Relaxed structures from a DFT study of a Ga vacancy near the interface of Al2O3 on GaN(0001)

They can include metastable forms and reference structures, such as a clean host or a free molecule. Learned potentials proposed many of the starting structures, and made any amorphous part.

A periodic cell (Al52Ga74H4N75O79, charge -2, net moment 1 μB), relaxed in r2SCAN:
284
Lattice="11.4785 0 0 -0.4415 11.47 0 -0.3313 -0.3754 23.6772" pbc="T T T"
N 7.864 5.494 0.03
N 0.792 10.089 0.025
N 8.742 2.453 0.096
N 2.527 4.002 0.084
N 10.955 4.785 0.102
N 4.752 6.261 0.148
N 6.966 8.552 0.137
N 6.54 0.174 0.216
N 0.338 1.687 0.175
N 1.688 7.062 0.234
N 3.909 9.367 0.178
N 10.048 7.83 0.276
N 9.151 10.884 0.27
Ga 5.159 1.482 0.672
Ga 2.159 2.191 0.7
Ga 7.358 3.734 0.668
Ga 4.314 4.471 0.747
Ga 2.545 10.625 0.736
Ga 8.301 0.732 0.84
Ga 10.476 3.011 0.754
Ga 1.222 5.245 0.79
Ga 9.581 6.002 0.79
Ga 6.556 6.749 0.761
Ga 3.487 7.572 0.802
Ga 0.344 8.358 0.819
Ga 5.674 9.829 0.814
Ga 10.964 11.338 0.783
Ga 8.687 9.079 0.874
N 5.188 1.452 2.655
N 2.114 2.211 2.662
N 10.504 2.98 2.701
N 7.397 3.736 2.661
N 4.311 4.499 2.702
N 1.23 5.273 2.726
N 9.615 6.022 2.734
N 6.532 6.795 2.714
N 3.442 7.57 2.734
N 0.358 8.34 2.748
N 5.654 9.866 2.745
N 2.543 10.632 2.695
N 10.955 11.385 2.721
N 8.288 0.702 2.762
N 8.725 9.098 2.79
Ga 3.434 0.947 3.339
Ga 5.642 3.226 3.334
Ga 6.51 0.195 3.365
Ga 0.355 1.709 3.352
Ga 8.73 2.494 3.365
Ga 2.551 3.987 3.356
Ga 10.945 4.758 3.377
Ga 7.842 5.508 3.353
Ga 4.766 6.282 3.355
Ga 1.677 7.054 3.384
Ga 10.062 7.811 3.38
Ga 6.958 8.577 3.398
Ga 3.874 9.366 3.359
Ga 0.797 10.122 3.392
Ga 9.18 10.894 3.386
N 6.519 0.199 5.307
N 3.428 0.959 5.289
N 0.352 1.715 5.3
N 8.743 2.486 5.314
N 5.645 3.242 5.287
N 2.545 4 5.304
N 10.947 4.761 5.316
N 7.849 5.531 5.293
N 4.763 6.304 5.297
N 1.67 7.058 5.317
N 10.065 7.822 5.316
N 6.967 8.602 5.329
N 3.874 9.373 5.297
N 0.787 10.125 5.326
N 9.184 10.9 5.321
Ga 4.314 4.52 5.936
Ga 3.436 7.585 5.95
Ga 11.389 -0.062 5.975
Ga 8.291 0.698 5.963
Ga 5.188 1.466 5.953
Ga 2.107 2.223 5.98
Ga 10.513 2.983 5.981
Ga 7.41 3.757 5.954
Ga 1.227 5.279 5.987
Ga 9.616 6.037 5.959
Ga 6.535 6.81 5.953
Ga 0.347 8.332 5.982
Ga 8.75 9.108 5.967
Ga 5.637 9.883 5.961
Ga 2.555 10.647 5.959
N -0.082 -0.059 7.913
N 8.293 0.695 7.907
N 5.177 1.478 7.892
N 2.099 2.23 7.933
N 10.52 2.974 7.932
N 7.415 3.763 7.892
N 4.31 4.54 7.871
N 1.216 5.283 7.928
N 9.615 6.03 7.881
N 6.55 6.834 7.884
N 3.44 7.606 7.873
N 0.35 8.337 7.911
N 8.766 9.124 7.891
N 5.635 9.905 7.898
N 2.553 10.66 7.89
Ga 8.738 2.479 8.542
Ga 5.635 3.266 8.51
Ga 4.769 6.337 8.504
Ga 6.993 8.638 8.519
Ga 3.863 9.382 8.544
Ga 0.793 10.103 8.544
Ga 6.512 0.224 8.557
Ga 3.421 0.958 8.591
Ga 0.351 1.693 8.633
Ga 2.559 4.022 8.569
Ga 10.916 4.782 8.58
Ga 7.861 5.556 8.568
Ga 1.681 7.089 8.62
Ga 10.071 7.805 8.614
Ga 9.198 10.896 8.57
N 5.632 3.286 10.429
N 4.819 6.355 10.415
N 6.973 8.703 10.439
N 0.875 10.342 10.432
N 6.487 0.275 10.503
N 3.41 0.977 10.544
N 8.738 2.478 10.476
N 2.588 4.009 10.524
N 10.888 4.773 10.541
N 7.821 5.532 10.515
N 1.799 7.012 10.486
N 9.924 7.749 10.46
N 3.859 9.405 10.485
N 9.211 10.914 10.517
N 0.343 1.682 10.629
Ga 1.215 5.338 11.024
Ga 5.637 9.935 11.047
Ga 10.474 2.983 11.13
Ga 7.393 3.75 11.056
Ga 4.37 4.603 11.059
Ga 6.545 6.893 11.059
Ga 3.455 7.599 11.093
Ga 8.807 9.1 11.059
Ga 8.284 0.691 11.163
Ga 5.156 1.561 11.171
Ga 2.12 2.264 11.218
Ga 9.568 6.094 11.246
Ga 2.576 10.647 11.221
Ga -0.089 -0.168 11.291
H 8.319 0.659 12.7
O 6.617 7.382 12.836
O 4.833 1.965 12.944
O 7.32 3.395 12.889
O 4.759 4.786 12.913
O 1.061 5.094 12.86
O 3.893 7.491 12.897
O 9.061 9 12.917
O 5.372 9.967 12.874
O 1.829 2.528 13.075
O 10.378 3.031 13.073
O 9.027 6.113 13.124
O -0.202 10.774 13.082
O 2.599 10.92 13.102
Al 5.611 3.34 13.738
Al 8.179 7.676 13.664
O 0.201 7.933 13.713
Al 0.47 3.65 13.802
Al 5.315 8.337 13.794
Al 8.73 2.896 13.873
Al 4.001 6.054 13.936
Al 10.585 9.276 13.92
Al 4.204 10.831 13.911
Al 0.816 6.408 14.02
Al 1.614 -0.179 14.316
Al 2.806 2.526 14.572
O 8.637 1.326 14.755
O -0.342 5.207 14.849
O 2.426 6.152 14.821
Al 9.281 5.706 14.9
O 6.948 8.608 14.873
O 5.491 0.437 15.008
O 4.114 3.677 15.019
O 4.241 9.377 14.958
O 0.347 0.945 15.062
O 5.086 6.837 15.059
O 6.609 2.953 15.246
O 8.95 3.981 15.209
O 9.418 7.538 15.158
O 9.493 10.217 15.204
O 2.985 0.897 15.263
Al 10.132 0.489 15.35
O 1.324 3.244 15.419
O 0.923 9.973 15.428
Al 6.992 1.148 15.57
O 7.469 5.87 15.738
Al 7.991 9.601 15.926
Al 6.488 7.3 16.128
Al 7.444 4.168 16.332
Al 4.454 0.838 16.481
O 7.268 11.069 16.523
Al 0.603 1.948 16.617
Al -0.204 4.965 16.622
Al 2.384 6.436 16.56
Al 4.023 9.117 16.637
Al 4.362 3.969 16.752
O 10.329 1.305 16.893
O 2.536 8.171 16.899
Al 1.014 9.21 16.931
O 9.715 5.781 17.017
Al 9.582 7.568 17.008
O 0.76 6.288 17.056
O 7.951 8.294 17.145
O 6.125 1.389 17.198
O 3.824 2.378 17.301
O 5.292 8.029 17.349
O 5.926 4.473 17.433
O 10.808 8.82 17.42
O 3.931 10.727 17.435
O -0.134 3.46 17.535
O 3.274 5.213 17.474
O 8.496 3.756 17.807
Al 7.151 0.328 18.047
Al 9.59 2.413 18.026
O 1.495 1.381 18.113
O 1.585 9.866 18.546
Al 9.058 5.313 18.706
O 8.48 1.151 18.762
Al 3.296 2.317 18.974
O 9.698 7.212 19.038
Al 5.061 7.657 19.061
Al 10.265 9.241 19.097
Al 1.514 -0.017 19.224
Al 5.89 4.619 19.241
O 5.893 10.752 19.215
O 2.11 3.66 19.344
Al 4.067 10.636 19.327
O -0.635 10.972 19.304
Al 0.291 3.42 19.403
Al 2.925 5.299 19.382
O 8.683 10.087 19.354
O 10.556 2.14 19.542
O 10.694 4.915 19.505
O 4.65 6 19.481
O 1.691 6.627 19.519
O 3.749 8.793 19.451
O 3.39 0.605 19.604
Al 9.848 0.448 19.667
O 4.79 3.26 19.703
O 7.539 5.188 19.724
Al 1.945 8.428 19.669
Al -0.184 6.639 19.803
Al 7.106 9.651 19.834
O 6.494 8.059 19.934
O 0.118 8.483 20.086
O 1.563 -0.265 21.148
O 6.723 2.068 21.348
O 0.536 3.582 21.326
O 3.042 5.105 21.312
O 3.975 10.623 21.318
O 9.307 0.603 21.405
O 5.812 4.755 21.533
O 2.036 8.661 21.484
O 3.395 2.272 21.566
Al 5.232 2.924 21.567
O 8.959 3.839 21.581
O 10.799 6.31 21.56
O 7.228 9.744 21.612
Al 3.162 0.45 21.673
Al 7.607 5.12 21.654
O 8.024 6.91 21.725
O 10.021 9.254 21.738
O 4.829 7.639 21.75
Al 0.465 9.591 21.754
Al 8.346 2.114 21.883
Al 2.23 3.623 21.881
Al 10.608 4.51 21.887
Al 6.63 8.057 21.878
Al 4.479 5.888 21.957
Al 3.669 9.005 22
Al 9.636 7.515 22.125
Al 8.749 10.458 22.13
H -0.008 1.294 22.831
H 6.24 -0.225 22.872
H 1.349 6.713 22.891
N 3.093 0.508 23.648
N 5.259 2.863 23.645

A periodic cell (Al52Ga74H4N75O79, charge -1), relaxed in r2SCAN:
284
Lattice="11.4785 0 0 -0.4415 11.47 0 -0.3313 -0.3754 23.6772" pbc="T T T"
N 7.862 5.496 0.033
N 0.792 10.089 0.026
N 8.739 2.455 0.1
N 2.525 4.005 0.085
N 10.951 4.787 0.109
N 6.966 8.553 0.142
N 6.54 0.173 0.218
N 0.334 1.687 0.176
N 4.752 6.263 0.151
N 1.685 7.064 0.237
N 3.909 9.367 0.183
N 10.044 7.831 0.286
N 9.15 10.884 0.28
Ga 5.159 1.483 0.667
Ga 2.156 2.191 0.694
Ga 7.357 3.737 0.67
Ga 4.314 4.47 0.744
Ga 2.542 10.627 0.734
Ga 8.299 0.733 0.843
Ga 10.473 3.01 0.755
Ga 1.219 5.245 0.789
Ga 9.576 6.003 0.798
Ga 6.555 6.75 0.763
Ga 3.484 7.572 0.803
Ga 0.342 8.359 0.821
Ga 5.675 9.829 0.816
Ga 10.963 11.337 0.788
Ga 8.684 9.079 0.884
N 5.185 1.446 2.652
N 2.107 2.203 2.657
N 10.498 2.976 2.704
N 7.395 3.736 2.668
N 4.306 4.493 2.702
N 1.222 5.268 2.726
N 9.606 6.02 2.747
N 6.528 6.792 2.72
N 3.436 7.567 2.739
N 5.656 9.862 2.749
N 2.535 10.629 2.692
N 10.95 11.377 2.727
N 8.286 0.7 2.767
N 0.35 8.336 2.751
N 8.718 9.091 2.804
Ga 3.43 0.942 3.33
Ga 0.348 1.701 3.348
Ga 5.639 3.218 3.325
Ga 2.542 3.978 3.342
Ga 4.762 6.276 3.345
Ga 3.872 9.37 3.344
Ga 6.508 0.192 3.364
Ga 8.726 2.491 3.365
Ga 10.937 4.752 3.376
Ga 7.833 5.508 3.363
Ga 1.666 7.049 3.375
Ga 10.059 7.808 3.389
Ga 6.952 8.569 3.409
Ga 0.793 10.115 3.395
Ga 9.175 10.889 3.39
N 6.517 0.193 5.31
N 3.423 0.949 5.281
N 0.338 1.698 5.297
N 8.736 2.482 5.319
N 5.641 3.23 5.28
N 2.529 3.981 5.292
N 10.935 4.753 5.321
N 7.831 5.532 5.316
N 4.752 6.291 5.294
N 1.656 7.047 5.314
N 10.062 7.815 5.333
N 3.875 9.382 5.281
N 0.781 10.107 5.332
N 9.174 10.887 5.328
N 6.955 8.584 5.353
Ga 5.18 1.456 5.947
Ga 4.299 4.496 5.904
Ga 3.429 7.597 5.886
Ga 11.383 -0.08 5.981
Ga 8.288 0.691 5.962
Ga 2.094 2.199 5.961
Ga 10.508 2.97 5.978
Ga 7.4 3.747 5.95
Ga 1.22 5.262 5.964
Ga 9.606 6.03 5.961
Ga 6.506 6.799 5.976
Ga 0.344 8.324 6
Ga 8.742 9.098 5.972
Ga 5.632 9.884 5.959
Ga 2.546 10.641 5.956
N 4.281 4.505 7.839
N 3.431 7.645 7.8
N -0.091 -0.089 7.912
N 8.292 0.692 7.912
N 5.171 1.473 7.891
N 2.08 2.188 7.911
N 10.519 2.967 7.934
N 7.402 3.757 7.897
N 1.22 5.261 7.924
N 9.592 6.017 7.892
N 8.753 9.1 7.904
N 5.639 9.911 7.907
N 2.55 10.652 7.882
N 6.476 6.815 7.958
N 0.36 8.305 7.953
Ga 4.652 6.315 8.44
Ga 8.737 2.477 8.536
Ga 5.619 3.261 8.495
Ga 2.543 3.954 8.54
Ga 1.728 7.064 8.508
Ga 6.976 8.639 8.521
Ga 3.862 9.4 8.522
Ga 6.513 0.237 8.557
Ga 3.414 0.94 8.585
Ga 0.337 1.659 8.631
Ga 10.909 4.772 8.564
Ga 7.836 5.543 8.558
Ga 10.063 7.789 8.621
Ga 0.802 10.105 8.631
Ga 9.195 10.883 8.567
N 3.986 6.257 10.28
N 2.37 6.661 10.35
N 5.606 3.33 10.421
N 6.507 0.324 10.513
N 3.435 0.98 10.535
N 8.737 2.509 10.473
N 2.538 3.851 10.498
N 10.92 4.787 10.543
N 7.79 5.521 10.522
N 9.893 7.71 10.469
N 6.972 8.742 10.456
N 3.887 9.498 10.475
N 0.868 10.185 10.482
N 9.219 10.919 10.513
N 0.306 1.658 10.618
Ga 1.277 5.178 11.022
Ga 10.483 2.966 11.133
Ga 7.367 3.735 11.066
Ga 4.249 4.508 11.088
Ga 8.903 9.136 11.102
Ga 5.658 10.009 11.074
Ga 8.317 0.71 11.166
Ga 5.14 1.583 11.174
Ga 2.076 2.157 11.22
Ga 6.872 7.008 11.159
Ga 2.493 10.691 11.193
Ga -0.459 11.235 11.25
Ga 9.63 6.077 11.296
Ga 3.481 7.876 11.273
H 8.345 0.693 12.703
O 4.793 2.036 12.942
O 7.324 3.4 12.894
O 4.794 4.841 12.872
O 1.107 5.087 12.854
O 6.679 7.404 12.896
O 9.133 9.019 12.95
O 5.392 9.981 12.895
O 3.958 7.54 12.964
O 1.829 2.499 13.073
O 10.39 3.044 13.069
O 9.051 6.12 13.138
O -0.187 10.819 13.094
O 2.615 10.921 13.1
O 0.232 7.902 13.625
Al 5.627 3.371 13.746
Al 8.268 7.714 13.736
Al 0.491 3.634 13.812
Al 8.744 2.895 13.876
Al 5.378 8.382 13.868
Al 4.205 10.85 13.928
Al 4.048 6.057 13.968
Al 0.836 6.395 14.032
Al 10.703 9.308 13.972
Al 1.621 -0.165 14.304
Al 2.848 2.52 14.548
O 8.652 1.331 14.761
O -0.316 5.184 14.841
O 2.461 6.172 14.809
Al 9.305 5.697 14.932
O 6.993 8.633 14.903
O 5.51 0.473 14.995
O 4.129 3.735 14.994
O 4.282 9.41 14.992
O 0.379 0.947 15.094
O 5.135 6.856 15.076
O 6.615 2.97 15.25
O 8.957 3.978 15.21
O 9.476 7.531 15.179
O 9.511 10.232 15.232
O 3.013 0.882 15.254
O 0.835 9.912 15.347
Al 10.155 0.503 15.36
O 1.37 3.245 15.41
Al 7.011 1.162 15.582
O 7.5 5.884 15.745
Al 8.023 9.631 15.972
Al 6.533 7.314 16.169
Al 7.452 4.178 16.339
Al 4.479 0.856 16.486
Al 2.407 6.475 16.549
O 7.272 11.087 16.546
Al 0.627 1.973 16.627
Al -0.169 4.985 16.627
Al 4.366 3.999 16.745
Al 4.053 9.144 16.672
O 10.344 1.341 16.892
O 2.553 8.211 16.868
Al 1.007 9.213 16.903
O 9.739 5.773 17.011
O 0.762 6.361 16.978
Al 9.612 7.563 17.038
O 6.139 1.412 17.203
O 7.975 8.289 17.156
O 3.831 2.402 17.275
O 5.931 4.498 17.429
O 5.314 8.043 17.366
O 10.81 8.844 17.423
O 3.951 10.756 17.448
O -0.088 3.487 17.537
O 3.27 5.237 17.463
O 8.504 3.766 17.808
Al 9.595 2.425 18.034
Al 7.155 0.353 18.068
O 1.526 1.396 18.114
O 1.579 9.878 18.516
Al 9.067 5.316 18.711
O 8.492 1.169 18.774
Al 3.29 2.325 18.953
O 9.709 7.211 19.022
Al 5.067 7.669 19.078
Al 10.279 9.275 19.098
Al 1.528 -0.007 19.224
Al 5.891 4.628 19.244
O 5.904 10.771 19.231
O 2.119 3.676 19.34
Al 4.083 10.656 19.346
O -0.625 10.998 19.3
Al 0.303 3.44 19.412
Al 2.927 5.314 19.385
O 3.748 8.811 19.432
O 8.692 10.102 19.356
O 10.57 2.158 19.54
O 10.704 4.93 19.501
O 4.65 6.01 19.477
O 1.685 6.642 19.491
O 3.399 0.617 19.606
Al 9.859 0.468 19.68
O 4.789 3.266 19.691
O 7.544 5.197 19.722
Al 1.944 8.446 19.658
Al -0.184 6.654 19.815
Al 7.116 9.667 19.847
O 6.503 8.075 19.94
O 0.119 8.499 20.084
O 1.572 -0.265 21.143
O 6.725 2.074 21.342
O 0.541 3.599 21.328
O 3.038 5.122 21.311
O 3.979 10.628 21.32
O 9.316 0.612 21.414
O 5.811 4.761 21.526
O 2.04 8.663 21.476
O 3.399 2.282 21.57
Al 5.232 2.928 21.561
O 8.961 3.845 21.582
O 10.797 6.32 21.565
O 7.235 9.752 21.622
Al 3.165 0.46 21.675
Al 7.608 5.125 21.656
O 8.025 6.915 21.728
O 4.83 7.646 21.744
O 10.024 9.259 21.742
Al 0.47 9.595 21.757
Al 8.345 2.121 21.888
Al 2.234 3.634 21.882
Al 10.608 4.516 21.896
Al 6.634 8.064 21.883
Al 4.479 5.894 21.96
Al 3.668 9.01 22.006
Al 9.634 7.522 22.137
Al 8.756 10.465 22.14
H -0.017 1.29 22.832
H 6.244 -0.229 22.874
H 1.348 6.714 22.894
N 3.093 0.509 23.647
N 5.261 2.864 23.645

A periodic cell (Al52Ga74H4N75O79, charge -1), relaxed in r2SCAN:
284
Lattice="11.4785 0 0 -0.4415 11.47 0 -0.3313 -0.3754 23.6772" pbc="T T T"
N 7.802 5.466 0.041
N 0.746 10.063 0.02
N 8.689 2.428 0.112
N 2.481 3.987 0.062
N 10.897 4.771 0.072
N 6.908 8.527 0.145
N 6.489 0.149 0.22
N 0.29 1.67 0.17
N 4.694 6.241 0.172
N 1.633 7.044 0.239
N 3.849 9.335 0.168
N 9.982 7.809 0.296
N 9.1 10.866 0.272
Ga 5.107 1.455 0.665
Ga 2.114 2.177 0.68
Ga 10.43 3.001 0.736
Ga 7.305 3.71 0.672
Ga 4.261 4.444 0.746
Ga 2.493 10.601 0.729
Ga 8.251 0.708 0.842
Ga 1.165 5.221 0.762
Ga 9.528 5.973 0.782
Ga 6.506 6.724 0.767
Ga 3.428 7.55 0.811
Ga 0.287 8.335 0.815
Ga 5.615 9.806 0.804
Ga 10.918 11.319 0.771
Ga 8.63 9.064 0.878
N 5.151 1.434 2.656
N 2.081 2.198 2.653
N 10.47 2.968 2.695
N 7.36 3.72 2.672
N 4.274 4.483 2.708
N 1.194 5.257 2.715
N 9.578 6.004 2.738
N 6.495 6.78 2.726
N 3.405 7.556 2.746
N 5.614 9.85 2.743
N 2.509 10.616 2.695
N 10.921 11.371 2.717
N 8.251 0.686 2.767
N 0.321 8.325 2.751
N 8.687 9.086 2.799
Ga 3.398 0.934 3.329
Ga 0.323 1.697 3.336
Ga 5.606 3.209 3.328
Ga 2.514 3.974 3.346
Ga 7.809 5.493 3.349
Ga 6.475 0.179 3.358
Ga 8.699 2.48 3.355
Ga 10.914 4.743 3.365
Ga 4.73 6.267 3.352
Ga 1.64 7.036 3.374
Ga 10.026 7.795 3.37
Ga 6.919 8.565 3.392
Ga 3.839 9.352 3.357
Ga 0.763 10.108 3.381
Ga 9.148 10.883 3.376
N 6.5 0.19 5.308
N 3.406 0.952 5.288
N 0.334 1.708 5.295
N 8.725 2.478 5.312
N 5.622 3.234 5.289
N 2.524 3.994 5.307
N 10.933 4.754 5.316
N 7.83 5.524 5.301
N 4.743 6.297 5.305
N 1.654 7.049 5.319
N 10.049 7.814 5.32
N 6.946 8.597 5.331
N 3.858 9.364 5.304
N 0.77 10.117 5.324
N 9.166 10.896 5.318
Ga 5.17 1.457 5.941
Ga 7.391 3.744 5.941
Ga 4.295 4.512 5.929
Ga 9.602 6.025 5.942
Ga 6.515 6.807 5.942
Ga 3.419 7.579 5.946
Ga 8.73 9.107 5.94
Ga 2.539 10.64 5.947
Ga 11.373 -0.068 5.963
Ga 8.274 0.692 5.954
Ga 2.087 2.218 5.97
Ga 10.495 2.975 5.966
Ga 1.212 5.274 5.978
Ga 0.338 8.328 5.963
Ga 5.621 9.879 5.958
N -0.084 -0.06 7.907
N 8.292 0.694 7.909
N 5.173 1.474 7.886
N 2.092 2.236 7.936
N 10.515 2.978 7.925
N 7.408 3.755 7.888
N 4.307 4.542 7.877
N 1.222 5.293 7.939
N 9.617 6.025 7.883
N 6.544 6.843 7.885
N 3.436 7.605 7.888
N 0.365 8.337 7.912
N 8.763 9.13 7.876
N 5.642 9.907 7.907
N 2.56 10.656 7.883
Ga 8.74 2.476 8.537
Ga 5.627 3.258 8.496
Ga 7.847 5.549 8.527
Ga 4.771 6.336 8.499
Ga 10.071 7.822 8.524
Ga 6.998 8.646 8.513
Ga 3.872 9.388 8.542
Ga 6.512 0.233 8.558
Ga 3.418 0.956 8.57
Ga 0.339 1.696 8.62
Ga 2.56 4.025 8.566
Ga 10.931 4.77 8.572
Ga 1.688 7.088 8.611
Ga 0.804 10.122 8.559
Ga 9.199 10.903 8.566
N 5.631 3.284 10.421
N 4.831 6.362 10.427
N 9.9 7.757 10.388
N 7.023 8.717 10.447
N 0.893 10.297 10.426
N 6.5 0.302 10.512
N 3.416 0.988 10.523
N 8.747 2.482 10.477
N 2.603 4.033 10.536
N 7.818 5.543 10.481
N 1.866 6.982 10.519
N 3.899 9.419 10.492
N 9.237 10.928 10.519
N 0.33 1.7 10.613
N 10.927 4.768 10.551
Ga 7.395 3.743 11.032
Ga 4.394 4.598 11.072
Ga 1.229 5.32 11.133
Ga 9.601 6.074 11.145
Ga 6.577 6.917 11.065
Ga 8.855 9.148 11.108
Ga 5.67 9.97 11.065
Ga 8.301 0.702 11.192
Ga 5.143 1.565 11.178
Ga 2.111 2.252 11.171
Ga 10.461 2.98 11.178
Ga 3.53 7.645 11.15
Ga 2.562 10.645 11.205
Ga -0.031 -0.178 11.26
H 8.335 0.602 12.726
O 7.284 3.337 12.843
O 6.73 7.43 12.835
O 4.896 4.793 12.902
O 9.143 6.197 12.942
O 4.106 7.555 12.92
O 9.212 9.015 12.947
O 5.452 10.041 12.895
O 4.715 2.003 12.957
O 1.823 2.44 13.014
O 1.147 5.09 12.961
O 10.338 3.087 13.125
O -0.106 10.786 13.051
O 2.65 10.86 13.081
Al 8.259 7.731 13.668
Al 5.63 3.315 13.759
Al 0.546 3.575 13.812
O 0.081 7.719 13.83
Al 5.489 8.441 13.834
Al 4.31 6.109 13.925
Al 4.236 10.865 13.94
Al 8.632 3.035 13.965
Al 10.788 9.318 13.977
Al 1.666 -0.205 14.309
Al 0.994 6.348 14.291
Al 2.944 2.411 14.417
Al 9.634 5.727 14.543
O 2.762 6.147 14.745
O 8.697 1.455 14.795
O -0.295 4.944 14.852
O 7.033 8.702 14.888
O 5.556 0.494 15.002
O 4.191 3.566 14.998
O 4.339 9.392 14.986
O 0.444 0.906 15.112
O 8.624 4.431 15.066
O 5.452 6.748 15.104
O 3.073 0.778 15.188
O 6.704 3.007 15.239
O 9.176 7.293 15.2
O 9.551 10.299 15.187
Al 10.199 0.584 15.344
O 0.813 9.825 15.288
O 1.498 3.163 15.355
Al 7.032 1.23 15.613
Al 8.039 9.767 15.9
O 0.882 6.478 16.3
Al 7.378 4.319 16.448
Al 6.624 7.438 16.362
Al 4.482 0.845 16.492
Al 2.596 6.488 16.455
O 7.304 11.202 16.519
Al 0.713 2.021 16.636
Al -0.036 5.033 16.637
Al 4.243 3.892 16.733
Al 4.055 9.184 16.669
O 10.386 1.522 16.826
O 2.605 8.198 16.848
Al 0.943 9.044 16.833
Al 9.387 7.445 17.047
O 7.558 6.077 17.052
O 6.105 1.43 17.221
O 10.023 5.792 17.203
O 7.99 8.571 17.173
O 3.74 2.314 17.298
O 5.792 4.331 17.417
O 3.156 5.158 17.445
O 5.282 8.098 17.399
O 10.748 8.663 17.361
O 3.932 10.763 17.46
O 0.173 3.592 17.574
O 8.516 3.731 17.73
Al 7.106 0.344 18.071
O 1.521 1.345 18.125
Al 9.52 2.377 18.06
O 1.499 9.786 18.44
Al 8.854 5.364 18.596
O 8.472 1.118 18.771
Al 3.223 2.256 18.985
Al 10.187 9.205 19.015
O 9.516 7.243 19.086
Al 5 7.639 19.092
Al 1.475 -0.092 19.168
Al 5.792 4.568 19.21
O 5.869 10.74 19.223
O -0.684 10.947 19.173
O 1.523 6.585 19.326
Al 0.248 3.457 19.431
O 2.095 3.627 19.434
Al 2.835 5.289 19.378
O 4.563 5.97 19.419
O 3.668 8.771 19.444
O 8.659 10.092 19.441
Al 4.047 10.612 19.37
O 10.556 2.128 19.497
O 3.348 0.545 19.627
O 10.546 4.883 19.613
Al 1.842 8.392 19.618
Al 9.842 0.421 19.689
O 4.735 3.199 19.71
O 7.433 5.077 19.742
Al -0.367 6.628 19.821
Al 7.073 9.628 19.849
O 6.442 8.042 19.942
O 0.023 8.466 20.053
O 1.058 11.132 21.104
O 0.472 3.562 21.336
O 2.943 5.155 21.305
O 3.92 10.571 21.329
O 9.291 0.596 21.418
O 6.662 2.007 21.364
O 1.959 8.578 21.447
O 3.337 2.239 21.572
Al 5.176 2.881 21.567
O 8.875 3.797 21.603
O 5.712 4.719 21.56
Al 7.521 5.07 21.641
O 10.742 6.331 21.59
O 7.172 9.718 21.629
Al 3.095 0.411 21.657
O 7.95 6.867 21.731
O 4.767 7.599 21.735
Al 0.394 9.534 21.743
Al 2.177 3.614 21.839
Al 10.523 4.506 21.817
O 9.972 9.226 21.773
Al 8.286 2.085 21.902
Al 6.57 8.028 21.886
Al 4.404 5.859 21.991
Al 3.587 8.95 21.987
Al 9.551 7.499 22.148
Al 8.701 10.437 22.126
H -0.06 1.281 22.826
H 6.194 -0.249 22.876
H 1.3 6.702 22.896
N 3.038 0.479 23.639
N 5.207 2.834 23.656
